Relaxed point defects in Ga4Al2O9 (C2/m)

Each is one defect in a periodic cell, named by the atoms that it adds and removes. Nearby atoms may have rearranged, and its site needn't be the most stable one. Unless it was free, the lattice is the bulk crystal's, which may come from another functional.

One O vacancy (Al16Ga32O71), relaxed in HSE06:
119
Lattice="-1.3995 8.959 5.5772 -2.799 0 11.1544 10.6985 0 5.5556" pbc="T T T"
O -0.351 1.437 1.454
O 1.34 2.941 3.144
Al 3.157 2.995 3.787
O 5.063 0 4.135
O -0.987 4.48 4.166
Ga 6.046 1.52 4.42
Ga -0.007 2.966 4.424
Ga -0.007 5.993 4.424
Ga -0.034 0.005 4.45
O 2.814 1.55 4.941
O 2.833 4.48 4.919
O 0.402 0.029 6.234
O 6.476 1.548 6.194
O 0.393 2.971 6.215
O 0.393 5.988 6.215
Ga 3.257 1.517 6.716
Ga 3.34 4.48 6.685
O 4.235 0.003 7.001
O -1.755 1.613 7.036
O 4.32 2.978 7.015
O 4.32 5.981 7.015
O -1.755 7.346 7.036
Ga 6.145 0.001 7.312
Al 6.156 2.994 7.341
Al 0.069 1.503 7.361
Ga 0.212 4.48 7.354
Al 0.069 7.456 7.361
O 1.902 1.556 7.997
O 7.967 2.942 7.985
O 2.012 4.48 8.033
O 1.902 7.404 7.997
O -0.102 0.022 8.698
O 6.002 1.534 8.715
O -0.047 2.987 8.718
O 5.949 4.48 8.675
O -0.047 5.972 8.718
O 6.002 7.425 8.715
O -0.102 8.937 8.698
Ga 1.767 0.003 9.406
Al 7.818 1.492 9.374
Al 1.792 2.994 9.384
Ga 7.807 4.48 9.396
Al 1.792 5.965 9.384
Al 7.818 7.468 9.374
Ga 1.767 8.956 9.406
O -2.353 4.48 9.631
O 3.663 0 9.712
O 9.657 1.495 9.684
O 3.613 2.986 9.698
O 3.613 5.973 9.698
Ga 4.66 1.511 10.002
Ga -1.407 2.96 10.005
Ga 4.63 4.48 10.015
Ga -1.407 5.999 10.005
Ga 4.66 7.448 10.002
O 7.506 0.012 10.489
O 1.425 1.555 10.519
O 7.497 2.941 10.513
O 1.459 4.48 10.499
O 7.497 6.018 10.513
O 1.425 7.404 10.519
O 7.506 8.947 10.489
O 5.065 1.543 11.777
O -0.994 2.923 11.781
O 5.06 4.48 11.796
O -0.994 6.036 11.781
O 5.065 7.416 11.777
Ga 7.946 0.095 12.273
Ga 1.864 1.518 12.297
Ga 7.984 3.216 12.3
Ga 1.905 4.48 12.286
Ga 7.984 5.743 12.3
Ga 1.864 7.441 12.297
Ga 7.946 8.864 12.273
O 2.912 2.986 12.603
O 2.912 5.973 12.603
O -3.15 7.522 12.608
Al -1.321 1.463 12.928
Al 4.762 2.995 12.923
Ga -1.32 4.48 12.891
Al 4.762 5.964 12.923
Al -1.321 7.496 12.928
O 6.611 0.013 13.597
O 0.501 1.528 13.572
O 6.566 2.951 13.571
O 0.548 4.48 13.597
O 6.566 6.008 13.571
O 0.501 7.431 13.572
O 6.611 8.946 13.597
O 4.596 1.533 14.297
O 4.542 4.48 14.266
O -1.459 6.019 14.298
O 4.596 7.426 14.297
Al 6.424 1.483 14.928
Al 0.358 5.964 14.941
Al 6.424 7.476 14.928
Ga 6.412 4.48 14.96
O 8.26 1.485 15.262
O 2.188 2.988 15.272
O 2.188 5.971 15.272
O 8.26 7.474 15.262
Ga 3.211 4.48 15.584
Ga 3.247 7.44 15.575
Ga -2.834 8.954 15.605
O 6.107 2.929 16.085
O 6.107 6.03 16.085
O 0.015 7.409 16.095
O 3.677 7.411 17.348
O 3.661 4.48 17.365
O -2.397 8.93 17.388
Ga 6.521 2.933 17.861
Ga 6.521 6.026 17.861
Ga 0.458 7.442 17.87
O 7.484 4.48 18.139
O 1.436 8.956 18.156
Al 3.357 5.965 18.496
Ga 3.346 8.958 18.466
O 5.168 6.017 19.14
O 6.858 7.464 20.838
